Relaxed point defects in AuCuZnSnS4 (I-4)

Each is one defect in a periodic cell, named by the atoms that it adds and removes. Nearby atoms may have rearranged, and its site needn't be the most stable one. Unless it was free, the lattice is the bulk crystal's, which may come from another functional.

Au in place of one S atom (Au7Cu6S23Sn6Zn6, charge -1), loosely relaxed in r2SCAN+rVV10:
48
Lattice="2.7542 -8.2627 -5.4947 2.7542 8.2627 -5.4947 8.2627 -2.7542 5.4947" pbc="T T T"
Cu 5.237 -2.764 -8.102
S 9.74 -1.218 -7.043
S 6.737 -4.049 -6.887
S 4.126 4.082 -6.912
S 4.074 -1.386 -6.71
Au 6.557 1.788 -6.701
Au 8.607 -2.849 -5.74
Zn 10.96 -0.069 -5.51
Zn 5.74 -5.496 -5.4
Zn 5.404 0.058 -5.424
Au 2.758 2.56 -5.441
Zn 5.306 5.396 -5.386
Au 2.853 -3.518 -5.349
S 7.195 -6.904 -4.38
S 6.894 -1.256 -4.25
S 12.419 -1.304 -4.177
S 9.679 -4.221 -4.075
S 9.644 1.276 -4.123
S 6.795 4.281 -4.001
S 4.015 1.186 -3.902
S 4.005 6.562 -3.91
S 4.448 -4.306 -3.837
Cu 2.522 -5.184 -3.087
Sn 5.35 -7.937 -2.852
Cu 8.252 -5.583 -2.907
Cu 8.252 -0.035 -2.919
Sn 11.077 -2.714 -2.722
Cu 2.495 0 -2.702
Sn 5.437 2.732 -2.675
Sn 10.937 2.803 -2.73
Cu 8.247 5.551 -2.706
Sn 5.668 -2.465 -2.526
S 7.121 -4.198 -1.492
S 9.463 -1.387 -1.455
S 7.106 1.389 -1.466
S 9.426 -6.848 -1.405
S 3.699 -1.47 -1.367
S 1.494 1.602 -1.421
S 9.544 4.211 -1.349
Au 5.637 -0.321 -0.575
Zn 8.351 -2.859 -0.015
Au 0.767 -0.061 0.013
Zn 8.284 2.798 0
Au 5.737 -5.031 0.228
S 6.874 -1.586 1.321
S 9.661 -4.126 1.382
S 9.576 1.464 1.411
Sn 8.108 0.014 2.685

Au in place of one S atom (Au7Cu6S23Sn6Zn6, charge -3), loosely relaxed in r2SCAN+rVV10:
48
Lattice="2.7542 -8.2627 -5.4947 2.7542 8.2627 -5.4947 8.2627 -2.7542 5.4947" pbc="T T T"
Cu 5.673 -2.737 -8.125
S 9.614 -1.222 -7.207
Au 5.742 1.431 -7.074
S 7.024 -4.152 -6.876
S 4.173 -1.842 -6.667
S 4.656 3.579 -6.539
Au 8.061 2.364 -6.077
Zn 5.629 -5.495 -5.614
Zn 10.801 -0.024 -5.633
Au 9.038 -2.733 -5.498
Au 2.779 7.181 -5.529
Zn 5.631 5.295 -5.363
Zn 5.255 -0.35 -5.297
S 12.418 -1.186 -4.582
S 9.396 1.246 -4.34
S 6.925 -6.64 -4.072
S 4.246 -4.369 -4.051
S 6.908 -1.34 -4.062
S 7.116 4.065 -4.094
S 4.38 6.701 -3.967
S 4.109 1.167 -3.947
S 9.91 -4.096 -3.825
Cu 2.121 -4.98 -3.316
Cu 8.311 -5.314 -2.783
Cu 8.309 -0.007 -2.8
Sn 5.628 2.639 -2.754
Sn 5.504 -2.758 -2.735
Cu 2.603 0.042 -2.664
Sn 10.989 2.502 -2.727
Sn 5.244 -7.79 -2.564
Sn 11.722 -2.516 -2.527
S 9.607 -1.442 -1.559
S 9.323 4.185 -1.555
S 9.425 -6.846 -1.452
S 3.887 -1.5 -1.396
S 6.983 -4.073 -1.342
S 7.085 1.325 -1.309
S 1.409 1.425 -1.301
Au 5.175 0.101 -0.177
Au 10.633 0.269 -0.236
Zn 8.356 -2.636 -0.038
Zn 8.226 2.908 0.057
Au 10.754 -5.741 0.401
S 6.937 -1.34 1.307
S 9.528 -3.914 1.436
S 9.683 1.601 1.477
Cu 5.503 -2.589 2.549
Sn 8.268 0.065 2.792

Au in place of one Zn atom (Au7Cu6S24Sn6Zn5, charge +1), loosely relaxed in r2SCAN+rVV10:
48
Lattice="2.7542 -8.2627 -5.4947 2.7542 8.2627 -5.4947 8.2627 -2.7542 5.4947" pbc="T T T"
Au 5.517 -0.012 -10.882
Cu 5.48 -2.785 -8.287
S 4.203 -1.434 -7.008
S 6.788 1.434 -7.008
S 6.774 -4.075 -6.891
S 9.711 -1.386 -6.937
S 4.236 4.081 -6.904
Zn 5.528 -5.462 -5.521
Au 5.498 -0.003 -5.458
Au 8.299 2.687 -5.519
Zn 5.508 5.444 -5.507
Au 8.2 -2.663 -5.333
Au 2.872 2.76 -5.269
S 6.917 -6.753 -4.163
S 9.617 -4.266 -4.161
S 4.133 -4.215 -4.138
S 12.37 -1.224 -4.125
S 9.649 1.232 -4.104
S 6.896 4.203 -4.11
S 4.147 6.717 -4.109
S 6.949 -1.197 -3.937
S 4.063 1.186 -3.937
Sn 5.509 -8.228 -2.818
Cu 2.757 -5.473 -2.822
Cu 8.278 -5.515 -2.791
Sn 11.007 -2.762 -2.797
Sn 11.015 2.739 -2.751
Cu 8.221 5.496 -2.764
Sn 5.51 -2.763 -2.727
Cu 8.366 0.01 -2.659
Sn 5.498 2.762 -2.723
Cu 2.664 -0.02 -2.643
S 9.496 -6.892 -1.434
S 7.041 -4.154 -1.429
S 3.981 -1.418 -1.379
S 9.598 -1.38 -1.352
S 1.462 1.413 -1.374
S 7.027 1.389 -1.402
S 9.538 4.156 -1.426
Zn 8.231 -8.278 -0.07
Zn 8.277 2.79 -0.067
Au 10.98 -5.461 0.003
Zn 8.277 -2.767 -0.038
Au 5.555 -0.046 -0.021
S 9.635 -4.01 1.414
S 6.883 -1.552 1.384
S 9.613 1.503 1.364
Sn 8.231 -0.015 2.718

Au in place of one Zn atom (Au7Cu6S24Sn6Zn5, charge -1), loosely relaxed in r2SCAN+rVV10:
48
Lattice="2.7542 -8.2627 -5.4947 2.7542 8.2627 -5.4947 8.2627 -2.7542 5.4947" pbc="T T T"
Cu 5.324 -2.705 -8.352
Cu 5.365 2.816 -8.273
S 3.915 -1.542 -6.984
S 6.49 1.326 -6.981
S 6.651 -4.016 -6.924
S 9.725 -1.207 -6.949
S 4.256 4.318 -6.939
Au 8.55 -2.961 -5.821
Au 8.194 2.154 -5.631
Au 3.435 2.591 -5.581
Au 5.536 -0.982 -5.459
Zn 5.537 -5.431 -5.449
S 6.919 -6.751 -4.163
S 12.361 -1.245 -4.172
S 6.911 4.213 -4.125
S 9.607 -4.188 -4.042
S 9.697 1.349 -3.989
S 4.144 6.747 -4.015
S 4.268 -4.252 -3.886
S 7.213 -1.251 -3.905
S 4.24 1.136 -3.945
Sn 5.431 -8.073 -2.755
Cu 8.055 -5.317 -2.777
Cu 8.125 5.588 -2.783
Sn 10.966 -2.61 -2.722
Sn 5.596 -2.541 -2.681
Cu 2.628 0.126 -2.742
Sn 5.423 2.852 -2.75
Cu 8.308 0.222 -2.575
S 9.328 -6.799 -1.52
S 3.921 -1.29 -1.39
S 1.448 1.539 -1.377
S 9.423 4.261 -1.378
S 6.864 -4.087 -1.264
S 9.564 -1.245 -1.281
S 6.97 1.561 -1.333
Au 0.287 -0.203 -0.17
Au 5.768 -0.227 -0.215
Zn 8.235 -8.197 0.039
Zn 8.278 -2.737 0.001
Au 10.948 -6.298 0.086
Zn 2.808 -2.724 0.082
Zn 8.284 2.833 0.091
S 9.664 1.416 1.265
S 9.701 -3.975 1.356
S 6.903 -1.512 1.469
Sn 8.228 0.127 2.718
Sn 8.249 -5.273 2.768

Au in place of one Zn atom (Au7Cu6S24Sn6Zn5, charge +2, atomic moments summing to 0.8 μB), loosely relaxed in r2SCAN+rVV10:
48
Lattice="2.7542 -8.2627 -5.4947 2.7542 8.2627 -5.4947 8.2627 -2.7542 5.4947" pbc="T T T"
Au 5.527 0.01 -10.887
Cu 5.487 -2.783 -8.28
S 4.192 -1.455 -7.004
S 6.756 1.418 -6.996
S 6.774 -4.072 -6.879
S 9.724 -1.389 -6.939
S 4.23 4.093 -6.91
Zn 5.532 -5.479 -5.524
Au 5.479 -0.029 -5.462
Zn 5.513 5.451 -5.512
Au 8.227 -2.649 -5.351
Au 2.868 2.791 -5.277
S 9.608 -4.267 -4.155
S 6.91 -6.762 -4.146
S 4.137 -4.238 -4.125
S 12.373 -1.232 -4.12
S 9.638 1.237 -4.114
S 6.899 4.196 -4.119
S 4.135 6.716 -4.116
S 4.068 1.219 -3.961
S 6.949 -1.218 -3.941
Sn 5.505 -8.248 -2.812
Cu 2.757 -5.466 -2.807
Cu 8.276 -5.515 -2.785
Sn 10.995 -2.76 -2.794
Sn 11.003 2.749 -2.757
Cu 8.225 5.487 -2.77
Sn 5.504 -2.766 -2.714
Cu 2.687 -0.009 -2.662
Cu 8.362 0.01 -2.666
Sn 5.504 2.773 -2.711
S 9.51 -6.887 -1.431
S 7.037 -4.165 -1.417
S 3.987 -1.398 -1.378
S 1.474 1.402 -1.385
S 7.027 1.385 -1.4
S 9.539 4.163 -1.419
S 9.591 -1.375 -1.348
Zn 8.24 -8.273 -0.069
Au 5.537 -5.585 -0.069
Zn 8.274 2.794 -0.064
Au 10.998 -5.482 0.031
Zn 8.274 -2.765 -0.033
Au 5.561 -0.025 -0.011
S 9.639 -4.008 1.408
S 6.876 -1.548 1.384
S 9.61 1.508 1.366
Sn 8.232 -0.02 2.717

Au in place of one Sn atom (Au7Cu6S24Sn5Zn6, charge -3), loosely relaxed in r2SCAN+rVV10:
48
Lattice="2.7542 -8.2627 -5.4947 2.7542 8.2627 -5.4947 8.2627 -2.7542 5.4947" pbc="T T T"
Cu 5.43 -2.803 -8.22
Sn 8.33 -0.071 -8.226
Cu 5.372 2.754 -8.084
S 4.218 -1.393 -6.889
S 10.023 -1.256 -6.869
S 6.699 1.189 -6.908
S 6.499 -4.086 -6.681
S 4.078 4.067 -6.725
Au 8.297 -2.662 -6.245
Au 7.744 2.888 -5.74
Au 2.877 -2.796 -5.344
Zn 5.429 -0.067 -5.34
Zn 5.467 5.313 -5.324
Zn 5.481 -5.495 -5.244
S 6.96 -1.36 -4.15
S 9.682 1.382 -4.156
S 6.936 -6.841 -4.087
S 9.643 -4.255 -4.13
S 12.45 -1.324 -4.044
S 7.057 4.376 -4.043
S 4.101 6.699 -4.009
S 4.361 1.328 -3.912
S 4.082 -4.282 -3.849
Cu 8.175 0.175 -2.96
Cu 8.263 -5.497 -2.772
Cu 2.781 0.13 -2.813
Sn 10.984 -2.791 -2.747
Sn 11.036 2.749 -2.674
Sn 5.529 -2.64 -2.642
Au 5.5 3.353 -2.56
S 9.345 -1.38 -1.597
S 7.104 1.494 -1.475
S 9.572 -6.838 -1.379
S 7 -4.135 -1.359
S 3.741 -1.479 -1.387
S 9.487 4.103 -1.36
S 1.554 1.47 -1.338
Au 5.457 -0.008 -0.886
Au 0.283 -0.24 -0.237
Zn 8.237 -2.727 0.037
Au 10.975 -1.065 0.025
Zn 8.264 2.633 0.085
Zn 8.411 -8.168 0.173
S 6.963 -1.349 1.393
S 9.755 1.43 1.368
S 9.613 -3.975 1.451
Cu 5.7 -2.648 2.72
Sn 8.346 0.073 2.753

Au in place of one Sn atom (Au7Cu6S24Sn5Zn6, charge -1), loosely relaxed in r2SCAN+rVV10:
48
Lattice="2.7542 -8.2627 -5.4947 2.7542 8.2627 -5.4947 8.2627 -2.7542 5.4947" pbc="T T T"
Cu 5.54 -2.879 -8.31
Sn 8.275 0.002 -8.205
Cu 5.487 2.705 -8.211
S 6.733 -4.269 -6.968
S 4.298 -1.461 -7.023
S 6.831 1.407 -6.86
S 4.28 4.219 -6.927
S 9.675 -1.394 -6.799
Zn 5.533 -0.02 -5.638
Zn 5.563 -5.51 -5.451
Au 7.513 -2.752 -5.452
Zn 10.971 0.017 -5.506
Au 2.887 -2.619 -5.44
Au 3.22 2.855 -5.264
S 6.905 -6.901 -4.161
S 9.593 -4.183 -4.152
S 3.936 0.873 -4.249
S 9.561 1.307 -4.178
S 4.114 -4.295 -4.052
S 12.364 -1.248 -4.099
S 4.145 6.741 -4.067
S 6.833 -1.108 -3.948
S 6.709 4.21 -3.934
Cu 8.344 -5.664 -2.892
Au 5.113 2.379 -2.9
Sn 10.99 -2.767 -2.768
Sn 10.91 2.716 -2.763
Sn 5.453 -2.742 -2.706
Cu 2.707 -0.149 -2.67
Cu 8.306 0.101 -2.67
Cu 8.09 5.443 -2.661
S 7.182 -4.13 -1.588
S 6.948 1.552 -1.531
S 9.556 -6.91 -1.392
S 9.577 -1.328 -1.38
S 1.521 1.382 -1.402
S 9.519 4.159 -1.371
S 4.062 -1.318 -1.302
Au 6.35 -0.082 -0.057
Au 5.58 -4.583 0.025
Zn 8.306 -2.749 -0.038
Au 0.102 -0.024 0.029
Zn 8.186 2.796 -0.035
Zn 2.872 -2.741 0.061
S 9.622 1.458 1.306
S 9.576 -4.085 1.413
S 6.903 -1.668 1.549
Sn 8.285 -0.012 2.739

Au in place of one Sn atom (Au7Cu6S24Sn5Zn6, charge -2, atomic moments summing to 0.8 μB), loosely relaxed in r2SCAN+rVV10:
48
Lattice="2.7542 -8.2627 -5.4947 2.7542 8.2627 -5.4947 8.2627 -2.7542 5.4947" pbc="T T T"
Cu 5.394 -2.819 -8.161
Sn 8.313 -0.057 -8.214
Cu 5.365 2.753 -8.113
S 4.226 -1.354 -6.863
S 6.747 1.276 -6.903
S 9.925 -1.328 -6.846
S 6.419 -4.164 -6.654
S 4.092 4.075 -6.744
Au 8.172 -2.719 -6.139
Au 2.802 -2.744 -5.376
Zn 5.465 0.028 -5.387
Au 2.764 1.742 -5.396
Zn 5.489 5.367 -5.398
Zn 5.419 -5.583 -5.2
S 6.957 -1.311 -4.163
S 9.681 1.347 -4.157
S 6.94 -6.886 -4.093
S 9.656 -4.254 -4.136
S 12.448 -1.329 -4.07
S 7.029 4.341 -4.083
S 4.125 6.669 -3.976
S 4.058 -4.262 -3.89
S 4.412 1.365 -3.853
Cu 8.213 0.137 -2.871
Cu 8.291 -5.545 -2.809
Sn 10.992 -2.785 -2.761
Cu 2.771 0.169 -2.815
Sn 5.54 -2.684 -2.687
Sn 11.034 2.74 -2.689
Au 5.394 3.451 -2.618
S 9.408 -1.362 -1.526
S 7.098 1.537 -1.491
S 9.564 -6.864 -1.381
S 7.071 -4.123 -1.422
S 3.811 -1.457 -1.425
S 9.504 4.121 -1.387
S 1.51 1.432 -1.341
Au 5.577 -0.059 -0.827
Au 5.22 -5.331 -0.252
Au 0.266 -0.263 -0.145
Zn 8.234 -2.712 0.042
Zn 8.291 2.654 0.049
Zn 8.373 -8.214 0.118
S 6.901 -1.362 1.372
S 9.738 1.427 1.372
S 9.613 -3.958 1.46
Cu 5.645 -2.684 2.704
Sn 8.315 0.048 2.741

Sn in place of one Cu atom (Au6Cu5S24Sn7Zn6, charge +3), loosely relaxed in r2SCAN+rVV10:
48
Lattice="2.7542 -8.2627 -5.4947 2.7542 8.2627 -5.4947 8.2627 -2.7542 5.4947" pbc="T T T"
Cu 5.434 -2.795 -8.232
Sn 5.468 2.803 -8.225
S 6.671 -4.119 -6.868
S 4.327 -1.336 -6.886
S 9.742 -1.328 -6.845
S 6.886 1.408 -6.792
S 4.061 4.197 -6.781
Au 8.484 -3.05 -5.692
Zn 5.51 -5.563 -5.481
Zn 5.526 -0.027 -5.401
Zn 5.546 5.527 -5.427
S 6.949 -6.799 -4.202
S 4.152 -4.091 -4.154
S 12.365 -1.39 -4.167
S 6.949 -1.342 -4.183
S 9.656 -4.305 -4.054
S 6.892 4.275 -4.071
S 4.23 1.228 -3.982
S 9.657 1.185 -4.048
S 4.152 6.706 -3.978
Sn 5.616 -8.244 -2.825
Cu 8.204 -5.545 -2.822
Cu 8.117 0.044 -2.835
Cu 2.69 0.145 -2.716
Sn 5.516 2.833 -2.658
Cu 8.194 5.579 -2.729
Sn 10.932 -2.814 -2.619
Sn 5.571 -2.586 -2.641
S 7.045 -4.108 -1.459
S 9.399 -1.325 -1.481
S 9.486 -6.875 -1.437
S 3.873 -1.352 -1.424
S 1.416 1.432 -1.355
S 7.013 1.413 -1.389
S 9.422 4.157 -1.398
Au 10.708 -5.158 -0.297
Au 5.69 -0.289 -0.261
Au 0.299 -0.438 -0.238
Zn 8.27 -8.205 -0.026
Zn 8.237 -2.715 -0.002
Zn 8.272 2.715 0.044
Au 10.851 -0.508 0.187
Au 5.88 -5.239 0.276
S 9.639 -3.903 1.436
S 6.87 -1.51 1.443
S 9.69 1.466 1.36
Sn 8.151 -5.374 2.662
Sn 8.255 0.038 2.708

Sn in place of one Cu atom (Au6Cu5S24Sn7Zn6, charge +1), loosely relaxed in r2SCAN+rVV10:
48
Lattice="2.7542 -8.2627 -5.4947 2.7542 8.2627 -5.4947 8.2627 -2.7542 5.4947" pbc="T T T"
Cu 5.396 -2.791 -8.255
S 6.78 -4.125 -6.983
S 4.188 -1.457 -6.852
S 6.85 1.075 -6.851
S 9.766 -1.384 -6.822
S 3.706 4.313 -6.55
Zn 5.672 -5.522 -5.498
Au 8.378 -3.023 -5.523
Zn 5.358 5.56 -5.486
Zn 5.56 -0.253 -5.446
Zn 10.963 0.032 -5.423
Au 2.761 1.908 -5.418
S 4.471 -3.865 -4.457
S 6.991 -6.833 -4.154
S 9.603 1.452 -4.206
S 7.115 -1.255 -4.085
S 12.335 -1.323 -4.111
S 6.889 4.399 -4.133
S 9.683 -4.341 -4.002
S 4.368 1.15 -3.983
S 4.075 6.782 -4.008
Sn 5.658 -8.345 -2.823
Cu 8.322 0.206 -2.836
Cu 8.244 -5.588 -2.726
Sn 11.005 -2.781 -2.678
Sn 5.68 -2.651 -2.736
Cu 2.768 0.142 -2.692
Sn 5.622 2.851 -2.747
Sn 10.854 2.9 -2.721
Sn 2.847 -5.154 -2.623
S 3.911 -1.464 -1.472
S 9.386 -1.353 -1.493
S 9.502 -6.958 -1.378
S 7.022 -4.172 -1.387
S 7.059 1.442 -1.383
S 9.369 4.25 -1.359
S 1.524 1.459 -1.342
Au 5.098 -5.335 -0.26
Au 5.667 -0.265 -0.325
Au 0.143 -0.126 -0.14
Zn 8.226 -2.744 0.002
Au 10.557 -5.414 0.063
Zn 8.337 2.739 0.073
S 9.717 1.377 1.337
S 6.897 -1.466 1.416
S 9.602 -3.871 1.541
Cu 5.475 -2.637 2.73
Sn 8.302 0.033 2.745

Sn in place of one Cu atom (Au6Cu5S24Sn7Zn6, charge +2, atomic moments summing to 0.7 μB), relaxed in r2SCAN+rVV10:
48
Lattice="2.7542 -8.2627 -5.4947 2.7542 8.2627 -5.4947 8.2627 -2.7542 5.4947" pbc="T T T"
Cu 5.383 -2.795 -8.263
S 6.695 -4.085 -6.909
S 4.265 -1.379 -6.881
S 9.698 -1.332 -6.852
S 6.901 1.374 -6.772
S 3.917 4.273 -6.655
Au 8.51 -3.088 -5.653
Zn 5.587 -5.504 -5.453
Zn 5.56 -0.08 -5.468
Zn 10.988 0.008 -5.493
Zn 5.459 5.567 -5.445
S 6.919 -6.852 -4.182
S 4.268 -4.003 -4.233
S 12.251 -1.503 -4.223
S 7.004 -1.302 -4.171
S 9.69 1.271 -4.062
S 6.858 4.345 -4.087
S 9.635 -4.386 -4.029
S 4.304 1.185 -3.973
S 4.083 6.748 -3.993
Cu 8.175 0.108 -2.858
Sn 5.541 -8.249 -2.79
Cu 8.185 -5.622 -2.788
Sn 2.655 -5.409 -2.756
Sn 5.615 -2.61 -2.687
Cu 2.741 0.129 -2.701
Sn 5.537 2.867 -2.679
Cu 8.185 5.597 -2.712
Sn 10.904 -2.834 -2.645
S 7.053 -4.135 -1.455
S 9.361 -1.343 -1.492
S 9.483 -6.923 -1.398
S 3.921 -1.385 -1.422
S 7.04 1.446 -1.408
S 1.505 1.5 -1.382
S 9.42 4.219 -1.354
Au 5.759 -0.276 -0.317
Au 0.347 -0.234 -0.259
Au 10.652 -5.218 -0.21
Zn 8.219 -2.744 0.017
Au 10.981 -0.756 0.067
Zn 8.324 2.72 0.06
Au 5.79 -5.187 0.284
S 9.705 1.398 1.326
S 6.858 -1.508 1.448
S 9.628 -3.889 1.478
Sn 8.256 0.044 2.705
Sn 8.151 -5.347 2.756

Sn in place of one Zn atom (Au6Cu6S24Sn7Zn5, charge +2), loosely relaxed in r2SCAN+rVV10:
48
Lattice="2.7542 -8.2627 -5.4947 2.7542 8.2627 -5.4947 8.2627 -2.7542 5.4947" pbc="T T T"
Cu 5.462 2.733 -8.264
Cu 5.412 -2.695 -8.239
S 6.699 -4.056 -6.876
S 4.086 -1.426 -6.881
S 9.766 -1.277 -6.892
S 6.833 1.491 -6.877
S 4.312 4.203 -6.9
Au 8.624 -3.039 -5.776
Sn 5.473 0.025 -5.49
Zn 5.603 -5.495 -5.437
Zn 5.422 5.615 -5.439
S 6.943 -6.849 -4.166
S 9.635 -4.318 -4.052
S 6.925 -1.343 -4.087
S 12.432 -1.307 -4.128
S 4.027 1.386 -4.059
S 6.825 4.335 -4.097
S 4.212 -4.313 -4.006
S 9.66 1.217 -4.049
S 4.041 6.829 -4.048
Sn 5.521 -8.238 -2.803
Cu 8.177 -5.539 -2.81
Sn 10.954 -2.68 -2.808
Cu 8.205 0.003 -2.773
Cu 2.716 0.056 -2.758
Sn 10.99 2.776 -2.708
Sn 5.51 2.864 -2.676
Cu 8.194 5.538 -2.719
Sn 5.449 -2.731 -2.631
S 9.459 -6.874 -1.446
S 7.023 -4.143 -1.43
S 9.387 -1.444 -1.405
S 3.953 -1.305 -1.367
S 7.018 1.432 -1.421
S 1.563 1.48 -1.39
S 9.433 4.111 -1.395
Au 10.915 0.062 -0.419
Au 5.832 -0.249 -0.179
Zn 8.318 -8.245 0.041
Zn 8.233 -2.845 0.07
Zn 8.292 2.708 0.063
Au 10.79 -5.937 0.296
Au 5.764 -5.245 0.313
S 9.663 -4.036 1.43
S 9.688 1.461 1.395
S 6.909 -1.565 1.485
Sn 8.268 0.025 2.756
Au 8.402 -2.871 5.121

Sn in place of one Zn atom (Au6Cu6S24Sn7Zn5, charge +1, atomic moments summing to 0.8 μB), loosely relaxed in r2SCAN+rVV10:
48
Lattice="2.7542 -8.2627 -5.4947 2.7542 8.2627 -5.4947 8.2627 -2.7542 5.4947" pbc="T T T"
Cu 5.41 -2.786 -8.358
S 6.808 1.53 -7.159
S 4.119 -1.4 -7.097
S 6.616 -4.036 -6.863
S 9.786 -1.26 -6.909
S 4.213 4.154 -6.884
Au 8.452 -2.899 -5.776
Au 3.014 2.448 -5.567
Au 2.868 -2.709 -5.456
Sn 5.548 0.013 -5.472
Zn 5.492 5.496 -5.481
Zn 5.523 -5.476 -5.415
Au 8.092 2.53 -5.378
S 6.992 -6.77 -4.203
S 12.409 -1.288 -4.19
S 9.584 -4.275 -4.1
S 4.145 -4.203 -4.058
S 9.66 1.236 -4.056
S 6.888 4.271 -4.089
S 4.143 6.737 -4.058
S 7.056 -1.436 -3.947
S 4.076 1.307 -3.782
Sn 5.592 -8.221 -2.877
Cu 2.603 -5.404 -2.877
Sn 10.906 -2.654 -2.862
Cu 8.179 -5.477 -2.741
Cu 8.226 0.037 -2.71
Sn 10.971 2.797 -2.713
Cu 8.205 5.554 -2.746
Sn 5.515 -2.792 -2.617
Cu 2.59 0.007 -2.625
Sn 5.514 2.918 -2.597
S 9.514 -6.796 -1.401
S 3.956 -1.375 -1.38
S 9.485 -1.358 -1.361
S 7.002 1.44 -1.374
S 9.426 4.142 -1.395
S 6.972 -4.191 -1.282
S 1.455 1.484 -1.327
Au 0.149 -0.203 -0.158
Au 5.737 -0.247 -0.145
Zn 8.321 -8.183 -0.001
Zn 8.261 -2.778 0.024
Zn 8.276 2.741 0.063
S 9.671 1.396 1.304
S 9.638 -4.012 1.432
S 6.928 -1.532 1.482
Sn 8.247 0.073 2.765

Sn in place of one Au atom (Au5Cu6S24Sn7Zn6, charge +3), relaxed in r2SCAN+rVV10:
48
Lattice="2.7542 -8.2627 -5.4947 2.7542 8.2627 -5.4947 8.2627 -2.7542 5.4947" pbc="T T T"
Sn 5.501 0.004 -10.951
Cu 5.456 -2.765 -8.318
S 6.692 -4.146 -6.947
S 4.288 -1.403 -6.888
S 9.712 -1.394 -6.898
S 6.608 1.375 -6.874
S 4.273 4.158 -6.904
Au 8.09 -2.713 -5.57
Au 3.022 2.547 -5.634
Zn 5.603 -5.436 -5.37
Zn 5.453 -0.038 -5.4
S 6.964 -6.823 -4.15
S 4.129 -4.221 -4.089
S 9.584 -4.201 -4.129
S 12.357 -1.275 -4.073
S 9.632 1.23 -4.068
S 6.934 4.191 -4.115
S 4.147 6.8 -4.059
S 6.877 -1.239 -4.048
S 4.104 1.214 -3.977
Cu 2.729 -5.475 -2.798
Cu 8.223 -5.474 -2.824
Sn 5.491 -2.732 -2.717
Cu 2.692 0.015 -2.664
Cu 8.227 0.019 -2.742
Sn 5.513 2.782 -2.744
Cu 8.207 5.465 -2.739
Sn 5.578 -8.073 -2.618
Sn 10.912 -2.873 -2.614
S 9.47 -6.831 -1.395
S 7.031 -4.094 -1.408
S 3.988 -1.357 -1.364
S 9.498 -1.34 -1.398
S 7.068 1.464 -1.405
S 9.521 4.13 -1.358
S 1.461 1.424 -1.343
Au 5.678 -5.762 -0.308
Au 5.772 -0.153 -0.191
Zn 8.198 -8.227 -0.071
Au 10.97 -5.459 -0.005
Zn 2.845 -2.812 0
Zn 8.247 -2.718 0.001
Zn 8.225 2.712 0.143
S 9.658 -3.936 1.401
S 9.682 1.399 1.353
S 6.858 -1.552 1.457
Sn 8.351 -5.538 2.645
Sn 8.144 0.097 2.682

Sn in place of one Au atom (Au5Cu6S24Sn7Zn6, charge +1), loosely relaxed in r2SCAN+rVV10:
48
Lattice="2.7542 -8.2627 -5.4947 2.7542 8.2627 -5.4947 8.2627 -2.7542 5.4947" pbc="T T T"
Cu 5.459 -2.773 -8.251
S 6.771 -4.104 -6.891
S 4.266 -1.352 -6.906
S 9.83 -1.391 -6.872
S 6.738 1.342 -6.92
S 4.263 4.138 -6.863
Sn 2.788 -8.242 -5.472
Zn 5.559 -5.45 -5.465
Au 2.779 -2.776 -5.545
Au 8.288 -2.743 -5.514
Zn 5.515 -0.003 -5.48
Au 2.772 2.684 -5.526
S 6.898 -6.768 -4.099
S 4.138 -4.255 -4.088
S 9.632 -4.255 -4.083
S 6.885 -1.256 -4.095
S 4.143 1.236 -4.094
S 9.593 1.238 -4.104
S 6.926 4.192 -4.105
S 12.222 -1.132 -3.917
S 4.301 6.623 -3.945
Cu 8.24 -5.5 -2.774
Cu 2.746 -0.042 -2.784
Cu 8.222 0.012 -2.756
Sn 5.589 -8.246 -2.682
Cu 2.778 -5.475 -2.738
Sn 5.507 -2.739 -2.744
Sn 5.493 2.76 -2.748
Sn 10.913 -2.769 -2.644
S 1.628 1.545 -1.552
S 9.434 4 -1.514
S 9.489 -6.869 -1.402
S 7.021 -4.107 -1.417
S 3.969 -1.391 -1.408
S 9.421 -1.367 -1.355
S 6.962 1.366 -1.398
Au 5.543 -5.551 -0.124
Zn 8.227 -8.222 -0.008
Zn 2.832 -2.811 0.004
Zn 8.226 -2.767 0.042
Au 5.505 -0.08 -0.016
Zn 8.198 2.732 -0.005
S 9.649 1.538 1.339
S 9.633 -4.027 1.395
S 6.888 -1.501 1.439
Sn 8.292 -5.584 2.693
Cu 5.482 -2.757 2.714
Sn 8.24 0.095 2.688

Sn in place of one Au atom (Au5Cu6S24Sn7Zn6, charge +2, atomic moments summing to 0.8 μB), loosely relaxed in r2SCAN+rVV10:
48
Lattice="2.7542 -8.2627 -5.4947 2.7542 8.2627 -5.4947 8.2627 -2.7542 5.4947" pbc="T T T"
Sn 5.521 -0.013 -10.943
Cu 5.462 -2.779 -8.289
S 6.727 -4.136 -6.909
S 4.271 -1.381 -6.907
S 9.777 -1.393 -6.88
S 6.651 1.361 -6.917
S 4.262 4.18 -6.881
Au 2.988 2.553 -5.633
Au 8.15 -2.692 -5.544
Zn 5.481 -0.026 -5.451
Zn 5.568 -5.463 -5.41
S 6.942 -6.813 -4.139
S 4.131 -4.224 -4.098
S 9.607 -4.208 -4.114
S 6.877 -1.229 -4.057
S 9.615 1.238 -4.07
S 6.951 4.155 -4.141
S 12.291 -1.193 -3.993
S 4.125 1.205 -4.012
S 4.248 6.703 -3.979
Cu 8.232 -5.485 -2.82
Cu 2.737 -5.446 -2.774
Cu 8.195 5.461 -2.765
Sn 5.486 -2.725 -2.727
Cu 2.689 0.013 -2.694
Cu 8.214 0.036 -2.731
Sn 5.506 2.779 -2.75
Sn 5.591 -8.158 -2.649
Sn 10.905 -2.805 -2.625
S 9.47 -6.846 -1.398
S 7.03 -4.087 -1.422
S 3.959 -1.365 -1.382
S 9.454 -1.334 -1.37
S 7.012 1.437 -1.387
S 1.5 1.479 -1.415
S 9.459 4.07 -1.438
Au 5.679 -5.74 -0.292
Au 5.709 -0.18 -0.15
Zn 8.214 -8.222 -0.031
Au 10.973 -5.466 -0.018
Zn 2.846 -2.805 0.025
Zn 8.239 -2.731 0.019
Zn 8.228 2.733 0.089
S 9.681 1.448 1.336
S 9.638 -3.966 1.408
S 6.873 -1.538 1.469
Sn 8.305 -5.534 2.679
Sn 8.195 0.099 2.692
